Relaxed structures from a DFT study of Cl on S's site in free-standing monolayer MoS2 (2H) under 2% biaxial tension

They can include metastable forms and reference structures, such as a clean host or a free molecule. Learned potentials proposed many of the starting structures, and made any amorphous part.

A slab (ClMo36S71, charge +2, net moment 1 μB), relaxed in r2SCAN+rVV10:
108
Lattice="19.4144 0 0 -9.7072 16.8134 0 0 0 19" pbc="T T F"
S 3.228 1.887 7.927
S 6.468 1.872 7.912
S 9.706 1.87 7.905
S 12.946 1.873 7.905
S 16.188 1.888 7.92
S -1.63 4.653 7.922
S 1.631 4.652 7.924
S 4.856 4.67 7.916
S 8.089 4.671 7.907
S 11.324 4.672 7.905
S 14.557 4.672 7.912
S -3.239 7.467 7.908
S 0 7.456 7.911
S 3.239 7.466 7.909
S 6.474 7.47 7.907
S 9.707 7.471 7.906
S 12.94 7.472 7.906
S -4.857 10.273 7.906
S -1.62 10.269 7.905
S 1.619 10.268 7.904
S 4.857 10.272 7.903
S 8.092 10.272 7.906
S 11.323 10.273 7.907
S -6.478 13.077 7.912
S -3.243 13.079 7.908
S -0.002 13.077 7.904
S 3.241 13.078 7.902
S 6.479 13.077 7.907
S 9.708 13.073 7.915
S -8.109 15.877 7.927
S -4.868 15.887 7.916
S -1.624 15.883 7.907
S 1.621 15.883 7.903
S 4.868 15.886 7.907
S 8.113 15.877 7.922
S 0 1.867 7.988
Mo 6.468 0.004 9.445
Mo 9.707 0.002 9.438
Mo 12.947 0.003 9.438
Mo 16.192 0.007 9.447
Mo 8.091 2.804 9.443
Mo 11.324 2.804 9.439
Mo 6.476 5.606 9.446
Mo 9.707 5.605 9.441
Mo 12.938 5.606 9.443
Mo -1.62 8.4 9.441
Mo 1.62 8.401 9.441
Mo 4.857 8.405 9.441
Mo 8.09 8.405 9.441
Mo 11.323 8.405 9.441
Mo 14.557 8.405 9.441
Mo -3.239 11.207 9.439
Mo 0 11.205 9.436
Mo 3.238 11.207 9.436
Mo 6.474 11.206 9.439
Mo 9.707 11.203 9.445
Mo 12.94 11.206 9.443
Mo -4.86 14.012 9.446
Mo -1.621 14.012 9.439
Mo 1.621 14.012 9.435
Mo 4.86 14.012 9.438
Mo 3.224 0.008 9.456
Mo 1.643 2.816 9.48
Mo 4.861 2.807 9.459
Mo 14.554 2.806 9.451
Mo 17.77 2.817 9.477
Mo 0 5.589 9.45
Mo 3.243 5.607 9.456
Mo 16.171 5.608 9.452
Mo 8.091 14.003 9.454
Mo 11.324 14.002 9.457
Mo 9.708 16.785 9.48
S 3.257 1.872 10.998
S 6.482 1.868 10.984
S 9.709 1.868 10.974
S 12.934 1.867 10.977
S 16.155 1.869 10.992
S -1.632 4.688 10.993
S 1.63 4.687 10.995
S 4.866 4.678 10.99
S 8.094 4.671 10.979
S 11.321 4.67 10.976
S 14.548 4.676 10.985
S -3.242 7.479 10.979
S 0 7.467 10.977
S 3.241 7.481 10.98
S 6.474 7.475 10.978
S 9.707 7.471 10.976
S 12.939 7.473 10.977
S -4.855 10.272 10.975
S -1.618 10.272 10.972
S 1.619 10.273 10.971
S 4.854 10.274 10.973
S 8.088 10.27 10.977
S 11.325 10.269 10.978
S -6.468 13.067 10.983
S -3.237 13.076 10.974
S 0.001 13.076 10.969
S 3.238 13.077 10.969
S 6.466 13.068 10.978
S 9.706 13.062 10.989
S -8.081 15.858 10.997
S -4.857 15.881 10.982
S -1.617 15.879 10.974
S 1.621 15.879 10.97
S 4.859 15.881 10.974
S 8.08 15.859 10.993
Cl -0.003 1.869 11.098

A slab (ClMo36S71, charge +1), relaxed in r2SCAN+rVV10:
108
Lattice="19.4144 0 0 -9.7072 16.8134 0 0 0 19" pbc="T T F"
S 3.231 1.886 7.928
S 6.47 1.871 7.915
S 9.706 1.87 7.908
S 12.944 1.872 7.909
S 16.186 1.887 7.922
S -1.631 4.655 7.922
S 1.632 4.653 7.924
S 4.859 4.671 7.918
S 8.091 4.671 7.91
S 11.324 4.672 7.908
S 14.556 4.673 7.914
S -3.239 7.47 7.909
S 0 7.459 7.911
S 3.24 7.468 7.91
S 6.475 7.471 7.909
S 9.708 7.472 7.909
S 12.94 7.473 7.908
S -4.856 10.274 7.909
S -1.619 10.271 7.907
S 1.619 10.271 7.905
S 4.857 10.273 7.906
S 8.092 10.272 7.909
S 11.324 10.273 7.911
S -6.475 13.076 7.916
S -3.24 13.079 7.911
S -0.001 13.077 7.907
S 3.24 13.078 7.906
S 6.478 13.076 7.911
S 9.709 13.071 7.919
S -8.107 15.876 7.93
S -4.865 15.885 7.919
S -1.622 15.882 7.91
S 1.62 15.882 7.907
S 4.865 15.885 7.911
S 8.113 15.875 7.925
S 0.001 1.867 7.987
Mo 9.708 0.001 9.444
Mo 12.946 0.003 9.444
Mo 8.092 2.804 9.448
Mo 11.324 2.804 9.444
Mo 6.477 5.607 9.45
Mo 9.708 5.605 9.446
Mo 12.938 5.607 9.447
Mo -1.62 8.402 9.443
Mo 1.62 8.402 9.443
Mo 4.858 8.406 9.445
Mo 8.091 8.405 9.446
Mo 11.324 8.405 9.446
Mo 14.557 8.406 9.445
Mo -3.237 11.207 9.444
Mo 0 11.206 9.441
Mo 3.238 11.208 9.441
Mo 6.474 11.205 9.445
Mo 12.942 11.206 9.448
Mo -1.619 14.012 9.445
Mo 1.62 14.012 9.441
Mo 4.859 14.011 9.444
Mo 3.225 0.007 9.459
Mo 6.47 0.003 9.45
Mo 16.191 0.006 9.451
Mo 1.644 2.817 9.48
Mo 4.862 2.806 9.461
Mo 14.553 2.806 9.454
Mo 17.77 2.817 9.477
Mo 0 5.59 9.451
Mo 3.244 5.608 9.457
Mo 16.171 5.609 9.454
Mo 9.707 11.203 9.451
Mo -4.858 14.011 9.451
Mo 8.09 14.002 9.458
Mo 11.326 14.002 9.462
Mo 9.708 16.784 9.481
S 3.258 1.872 11
S 6.483 1.868 10.989
S 9.709 1.868 10.982
S 12.933 1.868 10.983
S 16.155 1.87 10.994
S -1.632 4.689 10.993
S 1.63 4.688 10.995
S 4.867 4.679 10.993
S 8.095 4.672 10.985
S 11.322 4.671 10.983
S 14.549 4.677 10.988
S -3.241 7.481 10.983
S 0.001 7.469 10.979
S 3.241 7.482 10.984
S 6.475 7.475 10.984
S 9.708 7.472 10.984
S 12.94 7.474 10.983
S -4.853 10.273 10.982
S -1.617 10.273 10.978
S 1.619 10.273 10.977
S 4.854 10.274 10.98
S 8.088 10.27 10.985
S 11.326 10.269 10.986
S -6.466 13.067 10.99
S -3.235 13.076 10.982
S 0.002 13.076 10.977
S 3.237 13.077 10.977
S 6.466 13.068 10.985
S 9.706 13.061 10.994
S -8.08 15.859 11
S -4.856 15.881 10.987
S -1.617 15.879 10.982
S 1.62 15.879 10.978
S 4.858 15.881 10.98
S 8.08 15.859 10.996
Cl -0.002 1.87 11.095

A slab (ClMo36S71, net moment 1 μB), relaxed in r2SCAN+rVV10:
108
Lattice="19.4144 0 0 -9.7072 16.8134 0 0 0 19" pbc="T T F"
S 3.239 1.883 7.922
S 6.474 1.869 7.909
S 9.707 1.867 7.903
S 12.94 1.869 7.906
S 16.173 1.876 7.918
S -1.625 4.673 7.918
S 1.628 4.667 7.922
S 4.861 4.669 7.916
S 8.092 4.671 7.907
S 11.323 4.671 7.905
S 14.555 4.67 7.912
S -3.239 7.472 7.908
S 0.002 7.47 7.908
S 3.24 7.47 7.911
S 6.475 7.472 7.907
S 9.708 7.472 7.905
S 12.941 7.473 7.905
S -4.855 10.275 7.904
S -1.618 10.275 7.903
S 1.619 10.275 7.903
S 4.857 10.274 7.905
S 8.092 10.273 7.907
S 11.324 10.273 7.907
S -6.473 13.076 7.911
S -3.239 13.078 7.904
S -0.001 13.078 7.901
S 3.238 13.077 7.903
S 6.475 13.076 7.911
S 9.709 13.072 7.919
S -8.107 15.873 7.926
S -4.862 15.883 7.914
S -1.62 15.881 7.904
S 1.618 15.88 7.903
S 4.86 15.88 7.911
S 8.106 15.873 7.925
S 0.001 1.869 7.994
Mo 6.473 0.001 9.443
Mo 9.706 0 9.438
Mo 12.942 0 9.44
Mo 8.094 2.802 9.442
Mo 11.32 2.802 9.44
Mo 14.548 2.803 9.45
Mo 0.004 5.609 9.45
Mo 6.478 5.606 9.445
Mo 9.708 5.605 9.441
Mo 12.939 5.606 9.443
Mo 16.17 5.609 9.45
Mo -1.616 8.409 9.44
Mo 1.617 8.41 9.441
Mo 4.858 8.407 9.441
Mo 8.091 8.406 9.442
Mo 11.324 8.406 9.441
Mo 14.557 8.409 9.44
Mo -3.236 11.21 9.439
Mo 0 11.21 9.437
Mo 3.236 11.21 9.439
Mo 6.474 11.205 9.442
Mo 9.708 11.202 9.447
Mo 12.943 11.206 9.442
Mo -4.853 14.009 9.444
Mo -1.619 14.011 9.437
Mo 1.618 14.011 9.437
Mo 4.851 14.009 9.442
Mo 3.227 0.001 9.455
Mo 1.663 2.826 9.468
Mo 4.868 2.802 9.454
Mo 17.751 2.827 9.456
Mo 3.246 5.607 9.455
Mo -8.085 14 9.458
Mo 8.089 14.001 9.457
Mo 6.477 16.807 9.451
Mo 9.708 16.768 9.481
S 3.262 1.869 10.991
S 6.485 1.865 10.982
S 9.708 1.865 10.976
S 12.931 1.866 10.979
S 16.154 1.868 10.983
S -1.631 4.691 10.981
S 1.632 4.694 10.989
S 4.869 4.674 10.986
S 8.095 4.67 10.978
S 11.321 4.67 10.976
S 14.549 4.674 10.982
S -3.24 7.482 10.976
S 0.001 7.479 10.978
S 3.241 7.484 10.978
S 6.475 7.475 10.978
S 9.708 7.471 10.977
S 12.941 7.474 10.977
S -4.852 10.274 10.975
S -1.617 10.278 10.973
S 1.617 10.279 10.974
S 4.854 10.274 10.975
S 8.089 10.27 10.979
S 11.327 10.269 10.979
S -6.462 13.067 10.983
S -3.233 13.076 10.975
S 0 13.077 10.972
S 3.233 13.076 10.974
S 6.462 13.067 10.981
S 9.709 13.061 10.988
S -8.076 15.856 10.997
S -4.851 15.877 10.979
S -1.616 15.878 10.974
S 1.616 15.877 10.973
S 4.85 15.875 10.977
S 8.075 15.855 10.996
Cl 0.008 1.857 11.099

A slab (ClMo36S71, charge +1), relaxed in HSE06:
108
Lattice="19.28 0 0 -9.64 16.697 0 0 0 19" pbc="T T F"
S 3.207 1.874 7.939
S 6.426 1.859 7.923
S 9.64 1.857 7.918
S 12.855 1.859 7.921
S 16.075 1.875 7.937
S -1.62 4.622 7.937
S 1.62 4.621 7.937
S 4.824 4.64 7.928
S 8.035 4.64 7.919
S 11.246 4.64 7.919
S 14.456 4.64 7.927
S -3.217 7.418 7.921
S 0 7.408 7.924
S 3.217 7.417 7.921
S 6.43 7.42 7.919
S 9.64 7.421 7.918
S 12.851 7.421 7.919
S -4.822 10.203 7.918
S -1.608 10.2 7.917
S 1.608 10.2 7.916
S 4.823 10.202 7.917
S 8.035 10.202 7.919
S 11.246 10.202 7.92
S -6.431 12.985 7.923
S -3.218 12.988 7.918
S 0 12.987 7.915
S 3.217 12.988 7.916
S 6.432 12.985 7.921
S 9.641 12.982 7.929
S -8.053 15.766 7.939
S -4.831 15.776 7.927
S -1.61 15.772 7.918
S 1.61 15.772 7.916
S 4.832 15.776 7.924
S 8.055 15.766 7.938
S 0 1.855 7.997
Mo 6.425 0.003 9.45
Mo 9.64 0.001 9.445
Mo 12.856 0.003 9.447
Mo 8.036 2.785 9.449
Mo 11.245 2.785 9.447
Mo 9.64 5.567 9.448
Mo -1.608 8.345 9.447
Mo 1.609 8.345 9.447
Mo 4.823 8.349 9.447
Mo 8.035 8.348 9.448
Mo 11.246 8.348 9.448
Mo 14.457 8.349 9.448
Mo -3.214 11.13 9.445
Mo 0 11.129 9.443
Mo 3.215 11.131 9.444
Mo 6.428 11.128 9.447
Mo 12.853 11.128 9.449
Mo -1.608 13.915 9.444
Mo 1.609 13.915 9.443
Mo 4.824 13.914 9.447
Mo 3.203 0.007 9.46
Mo 16.078 0.006 9.457
Mo 1.632 2.797 9.485
Mo 4.828 2.786 9.462
Mo 14.453 2.786 9.46
Mo 17.649 2.797 9.484
Mo 0 5.553 9.457
Mo 3.221 5.571 9.461
Mo 6.432 5.568 9.452
Mo 12.849 5.568 9.451
Mo 16.06 5.571 9.46
Mo 9.64 11.126 9.452
Mo -4.824 13.914 9.45
Mo 8.033 13.906 9.461
Mo 11.248 13.905 9.462
Mo 9.64 16.669 9.485
S 3.238 1.857 10.995
S 6.439 1.855 10.982
S 9.641 1.855 10.976
S 12.842 1.854 10.98
S 16.042 1.857 10.993
S 4.834 4.646 10.987
S 8.038 4.64 10.979
S 11.243 4.639 10.978
S 14.447 4.646 10.986
S -1.62 4.659 10.993
S 1.62 4.659 10.993
S -3.218 7.431 10.98
S 0 7.419 10.977
S 3.219 7.431 10.98
S 6.43 7.424 10.978
S 9.64 7.421 10.977
S 12.85 7.424 10.978
S -4.819 10.203 10.976
S -1.606 10.204 10.973
S 1.607 10.204 10.972
S 4.82 10.204 10.975
S 8.032 10.199 10.978
S 11.248 10.199 10.979
S -6.421 12.977 10.982
S -3.212 12.986 10.974
S 0.001 12.986 10.97
S 3.213 12.986 10.972
S 6.42 12.977 10.98
S 9.64 12.971 10.988
S -8.022 15.747 10.995
S 8.022 15.747 10.993
S -4.821 15.77 10.98
S -1.606 15.769 10.974
S 1.607 15.769 10.973
S 4.822 15.77 10.977
Cl 0 1.856 11.085

A slab (ClMo36S71, net moment 1 μB), relaxed in HSE06:
108
Lattice="19.28 0 0 -9.64 16.697 0 0 0 19" pbc="T T F"
S 3.242 1.857 7.909
S 6.438 1.851 7.908
S 9.639 1.851 7.903
S 12.841 1.851 7.907
S 16.037 1.857 7.908
S -1.611 4.646 7.924
S 1.612 4.646 7.925
S 4.829 4.634 7.914
S 8.036 4.637 7.906
S 11.243 4.637 7.906
S 14.45 4.634 7.913
S -3.217 7.422 7.908
S 0 7.425 7.91
S 3.217 7.421 7.91
S 6.43 7.421 7.907
S 9.64 7.422 7.906
S 12.85 7.421 7.906
S -4.823 10.206 7.905
S -1.607 10.205 7.905
S 1.607 10.205 7.905
S 4.823 10.205 7.906
S 8.035 10.205 7.908
S 11.244 10.205 7.908
S -6.431 12.989 7.913
S -3.214 12.986 7.905
S 0 12.985 7.903
S 3.214 12.986 7.905
S 6.431 12.989 7.912
S 9.64 12.989 7.92
S -8.052 15.774 7.932
S -4.823 15.768 7.914
S -1.607 15.766 7.904
S 1.606 15.766 7.904
S 4.822 15.768 7.914
S 8.054 15.774 7.932
S 0 1.88 7.997
Mo 1.699 2.79 9.448
Mo 4.844 2.774 9.446
Mo 8.041 2.78 9.435
Mo 11.239 2.78 9.434
Mo 14.435 2.774 9.445
Mo 17.58 2.788 9.448
Mo 0 5.585 9.447
Mo 3.228 5.571 9.442
Mo 6.434 5.566 9.436
Mo 9.64 5.566 9.434
Mo 12.846 5.566 9.435
Mo 16.052 5.571 9.441
Mo 8.035 8.349 9.434
Mo 11.245 8.349 9.434
Mo -1.607 8.354 9.435
Mo 1.606 8.354 9.436
Mo 4.824 8.352 9.434
Mo 14.456 8.352 9.433
Mo -3.214 11.132 9.433
Mo 0 11.133 9.432
Mo 3.214 11.132 9.433
Mo 6.428 11.131 9.436
Mo 9.64 11.129 9.44
Mo 12.852 11.131 9.436
Mo -4.817 13.91 9.437
Mo -1.606 13.912 9.432
Mo 1.606 13.912 9.432
Mo 4.817 13.91 9.437
Mo -6.424 16.694 9.45
Mo -3.207 16.694 9.437
Mo 0 16.693 9.433
Mo 3.206 16.694 9.436
Mo 6.424 16.694 9.449
Mo -8.031 13.91 9.452
Mo 8.031 13.91 9.451
Mo 9.641 16.672 9.479
S 3.262 1.844 10.99
S 6.449 1.849 10.969
S 9.64 1.85 10.963
S 12.831 1.849 10.968
S 16.017 1.843 10.989
S 4.836 4.639 10.967
S 8.039 4.637 10.963
S 11.241 4.637 10.962
S 14.444 4.64 10.966
S -1.63 4.657 10.964
S 1.628 4.657 10.965
S -3.22 7.43 10.962
S 0 7.436 10.969
S 3.22 7.43 10.963
S 6.43 7.423 10.962
S 9.64 7.421 10.962
S 12.85 7.423 10.961
S -4.82 10.204 10.961
S -1.607 10.208 10.962
S 1.607 10.208 10.962
S 4.82 10.205 10.962
S 8.033 10.201 10.965
S 11.247 10.201 10.965
S -6.419 12.979 10.969
S -3.21 12.984 10.963
S 0 12.985 10.961
S 3.21 12.984 10.962
S 6.419 12.979 10.969
S 9.64 12.976 10.975
S -8.018 15.753 10.984
S -4.811 15.762 10.967
S -1.603 15.764 10.962
S 1.603 15.764 10.962
S 4.811 15.762 10.966
S 8.019 15.754 10.983
Cl 0.001 1.857 11.097

A slab (ClMo36S71, charge -1, net moment 2 μB), relaxed in r2SCAN+rVV10:
108
Lattice="19.4144 0 0 -9.7072 16.8134 0 0 0 19" pbc="T T F"
S 3.247 1.873 7.918
S 6.476 1.868 7.909
S 9.708 1.868 7.904
S 12.94 1.868 7.909
S 16.169 1.873 7.918
S -1.626 4.677 7.918
S 1.628 4.676 7.919
S 4.859 4.673 7.914
S 8.092 4.672 7.906
S 11.325 4.672 7.906
S 14.557 4.673 7.914
S -3.237 7.476 7.909
S 0.001 7.475 7.91
S 3.239 7.475 7.909
S 6.474 7.473 7.906
S 9.708 7.473 7.904
S 12.942 7.473 7.906
S -4.852 10.275 7.904
S -1.617 10.277 7.903
S 1.618 10.277 7.903
S 4.854 10.275 7.904
S 8.091 10.273 7.906
S 11.325 10.273 7.906
S -6.469 13.074 7.909
S -3.233 13.076 7.903
S 0.001 13.077 7.901
S 3.235 13.076 7.903
S 6.471 13.074 7.909
S 9.708 13.072 7.915
S -8.088 15.868 7.918
S -4.851 15.878 7.91
S -1.615 15.878 7.903
S 1.617 15.878 7.903
S 4.853 15.878 7.91
S 8.09 15.868 7.919
S 0 1.869 7.996
Mo 8.095 2.803 9.439
Mo 11.321 2.803 9.439
Mo 6.477 5.607 9.442
Mo 9.708 5.606 9.439
Mo 12.939 5.607 9.442
Mo -4.856 8.41 9.439
Mo -1.615 8.414 9.44
Mo 1.617 8.414 9.44
Mo 4.858 8.41 9.439
Mo 8.092 8.406 9.439
Mo 11.325 8.406 9.439
Mo -6.469 11.204 9.439
Mo -3.233 11.21 9.437
Mo 0.001 11.211 9.436
Mo 3.235 11.21 9.437
Mo 6.471 11.204 9.439
Mo 9.708 11.203 9.442
Mo -4.846 14.009 9.439
Mo -1.615 14.01 9.436
Mo 1.617 14.01 9.436
Mo 4.847 14.009 9.44
Mo -6.462 16.808 9.45
Mo -3.229 16.808 9.439
Mo 0.001 16.812 9.437
Mo 3.231 16.808 9.44
Mo 1.679 2.836 9.456
Mo 4.868 2.804 9.45
Mo 14.548 2.804 9.45
Mo 17.737 2.837 9.456
Mo -3.243 5.615 9.45
Mo 0.001 5.615 9.45
Mo 3.245 5.614 9.45
Mo -8.083 13.999 9.45
Mo 8.086 13.999 9.45
Mo 9.709 16.745 9.456
Mo 6.463 16.808 9.45
S 3.266 1.866 10.983
S 6.487 1.864 10.975
S 9.708 1.866 10.972
S 12.929 1.864 10.975
S 16.15 1.866 10.983
S -1.63 4.697 10.983
S 1.632 4.696 10.982
S 4.866 4.677 10.979
S 8.094 4.671 10.973
S 11.322 4.671 10.973
S 14.55 4.677 10.978
S -3.239 7.487 10.975
S 0.001 7.485 10.975
S 3.241 7.486 10.975
S 6.475 7.476 10.973
S 9.708 7.473 10.973
S 12.941 7.475 10.973
S -4.851 10.276 10.972
S -1.616 10.28 10.972
S 1.618 10.28 10.972
S 4.853 10.276 10.972
S 8.089 10.271 10.974
S 11.327 10.271 10.974
S -6.46 13.067 10.975
S -3.23 13.075 10.972
S 0.001 13.077 10.971
S 3.231 13.075 10.972
S 6.462 13.067 10.975
S 9.708 13.064 10.979
S -8.073 15.855 10.983
S -4.843 15.873 10.975
S -1.613 15.876 10.972
S 1.614 15.876 10.972
S 4.844 15.873 10.975
S 8.075 15.855 10.983
Cl 0 1.869 11.099

A slab (ClMo36S71, charge -1), relaxed in r2SCAN+rVV10:
108
Lattice="19.4144 0 0 -9.7072 16.8134 0 0 0 19" pbc="T T F"
S 3.237 1.879 7.926
S 6.471 1.869 7.916
S 9.705 1.867 7.912
S 12.939 1.869 7.918
S 16.172 1.878 7.929
S -1.634 4.665 7.927
S 1.628 4.665 7.926
S 4.857 4.672 7.922
S 8.089 4.671 7.914
S 11.321 4.671 7.915
S 14.552 4.671 7.923
S -3.242 7.471 7.916
S -0.003 7.465 7.917
S 3.237 7.471 7.916
S 6.472 7.471 7.914
S 9.705 7.471 7.914
S 12.937 7.471 7.915
S -4.857 10.272 7.912
S -1.621 10.272 7.911
S 1.616 10.273 7.911
S 4.852 10.273 7.913
S 8.088 10.271 7.915
S 11.321 10.27 7.915
S -6.476 13.072 7.917
S -3.239 13.075 7.911
S -0.002 13.075 7.909
S 3.234 13.076 7.912
S 6.47 13.072 7.918
S 9.704 13.068 7.924
S -8.102 15.868 7.928
S -4.861 15.88 7.917
S -1.62 15.878 7.911
S 1.616 15.878 7.912
S 4.856 15.88 7.92
S 8.096 15.868 7.929
S -0.003 1.865 7.999
Mo 8.091 2.803 9.446
Mo 11.318 2.803 9.447
Mo 6.475 5.606 9.45
Mo 9.705 5.604 9.448
Mo -1.62 8.407 9.445
Mo 1.615 8.407 9.445
Mo 4.855 8.407 9.446
Mo 8.088 8.404 9.448
Mo 11.321 8.404 9.448
Mo 14.554 8.407 9.446
Mo -3.238 11.207 9.443
Mo -0.002 11.208 9.442
Mo 3.233 11.207 9.444
Mo 6.469 11.202 9.448
Mo 12.941 11.202 9.446
Mo -4.854 14.009 9.446
Mo -1.62 14.009 9.442
Mo 1.615 14.009 9.443
Mo 4.849 14.008 9.448
Mo -3.237 16.81 9.445
Mo -0.002 16.811 9.444
Mo 3.231 16.81 9.448
Mo 3.231 -0.001 9.454
Mo 16.178 -0.001 9.457
Mo 1.66 2.826 9.47
Mo 4.862 2.804 9.457
Mo 14.547 2.805 9.459
Mo 17.749 2.827 9.471
Mo -0.003 5.6 9.454
Mo 3.242 5.61 9.457
Mo 12.935 5.606 9.45
Mo 16.167 5.61 9.458
Mo 9.705 11.201 9.451
Mo 8.085 13.997 9.46
Mo 11.324 13.998 9.459
Mo 9.705 16.759 9.472
S 3.26 1.867 10.989
S 6.481 1.864 10.981
S 9.704 1.865 10.979
S 12.927 1.864 10.983
S 16.15 1.867 10.991
S -1.633 4.691 10.989
S 1.628 4.691 10.989
S 4.864 4.676 10.986
S 8.091 4.669 10.981
S 11.318 4.67 10.981
S 14.546 4.676 10.988
S -3.242 7.483 10.981
S -0.002 7.474 10.978
S 3.237 7.482 10.981
S 6.472 7.474 10.981
S 9.705 7.471 10.981
S 12.938 7.474 10.981
S -4.855 10.274 10.978
S -1.62 10.275 10.976
S 1.614 10.275 10.976
S 4.85 10.273 10.979
S 8.086 10.268 10.982
S 11.324 10.269 10.981
S -6.465 13.065 10.982
S -3.235 13.075 10.976
S -0.003 13.075 10.975
S 3.23 13.074 10.977
S 6.461 13.065 10.983
S 9.705 13.06 10.988
S -8.078 15.854 10.99
S -4.853 15.876 10.979
S -1.619 15.875 10.976
S 1.613 15.875 10.977
S 4.848 15.876 10.981
S 8.075 15.854 10.992
Cl -0.004 1.865 11.091

A slab (ClMo36S71, charge -1, net moment 2 μB), relaxed in HSE06:
108
Lattice="19.28 0 0 -9.64 16.697 0 0 0 19" pbc="T T F"
S 3.236 1.849 7.911
S 16.042 1.849 7.911
S 6.436 1.851 7.902
S 9.64 1.852 7.897
S 12.844 1.851 7.902
S 4.823 4.639 7.907
S 8.034 4.638 7.899
S 11.245 4.638 7.899
S 14.456 4.64 7.907
S -1.613 4.662 7.911
S 1.611 4.656 7.914
S -3.214 7.431 7.902
S 0 7.435 7.904
S 3.214 7.428 7.902
S 6.427 7.422 7.899
S 9.64 7.421 7.897
S 12.852 7.422 7.899
S -4.817 10.206 7.897
S -1.605 10.21 7.897
S 1.606 10.21 7.897
S 4.818 10.205 7.897
S 8.033 10.203 7.899
S 11.247 10.203 7.899
S -6.419 12.981 7.902
S -3.207 12.984 7.897
S 0 12.986 7.896
S 3.208 12.984 7.898
S 6.42 12.982 7.902
S 9.641 12.984 7.907
S -8.017 15.754 7.912
S -4.807 15.762 7.904
S -1.601 15.765 7.897
S 1.602 15.765 7.897
S 4.808 15.762 7.905
S 8.019 15.757 7.914
S -0.003 1.858 7.989
Mo 1.685 2.819 9.434
Mo 4.84 2.78 9.435
Mo 8.04 2.781 9.425
Mo 11.24 2.782 9.425
Mo 14.439 2.781 9.435
Mo 17.59 2.829 9.431
Mo -3.222 5.585 9.435
Mo -0.002 5.595 9.441
Mo 3.222 5.581 9.435
Mo 6.431 5.568 9.427
Mo 9.64 5.567 9.424
Mo 12.848 5.569 9.426
Mo 8.034 8.348 9.424
Mo 11.246 8.348 9.424
Mo -4.822 8.355 9.425
Mo -1.606 8.364 9.428
Mo 1.606 8.363 9.428
Mo 4.822 8.354 9.425
Mo -6.422 11.127 9.425
Mo -3.21 11.133 9.425
Mo 0 11.136 9.425
Mo 3.211 11.133 9.426
Mo 6.423 11.127 9.426
Mo 9.64 11.127 9.427
Mo -8.021 13.899 9.435
Mo -4.806 13.907 9.428
Mo -1.602 13.912 9.425
Mo 1.602 13.912 9.425
Mo 4.807 13.908 9.428
Mo 8.024 13.899 9.435
Mo 9.646 16.612 9.434
Mo -6.401 16.682 9.441
Mo -3.2 16.689 9.428
Mo 0 16.693 9.425
Mo 3.2 16.688 9.428
Mo 6.4 16.684 9.442
S 3.252 1.849 10.964
S 6.445 1.85 10.955
S 9.64 1.852 10.953
S 12.835 1.85 10.956
S 16.028 1.852 10.963
S 4.83 4.643 10.955
S 8.037 4.638 10.952
S 11.243 4.639 10.951
S 14.449 4.644 10.954
S -1.623 4.673 10.962
S 1.621 4.668 10.96
S -3.218 7.439 10.955
S 0 7.447 10.96
S 3.218 7.437 10.955
S 6.429 7.423 10.951
S 9.64 7.421 10.951
S 12.851 7.424 10.951
S -4.818 10.205 10.953
S -1.606 10.213 10.955
S 1.606 10.213 10.955
S 4.818 10.205 10.953
S 8.032 10.201 10.952
S 11.248 10.201 10.952
S -6.413 12.974 10.956
S -3.205 12.983 10.955
S 0 12.986 10.954
S 3.205 12.983 10.955
S 6.415 12.975 10.955
S 9.641 12.976 10.955
S -8.009 15.74 10.963
S 8.014 15.742 10.96
S -4.798 15.757 10.959
S -1.599 15.764 10.955
S 1.599 15.764 10.955
S 4.798 15.757 10.96
Cl 0 1.855 11.104
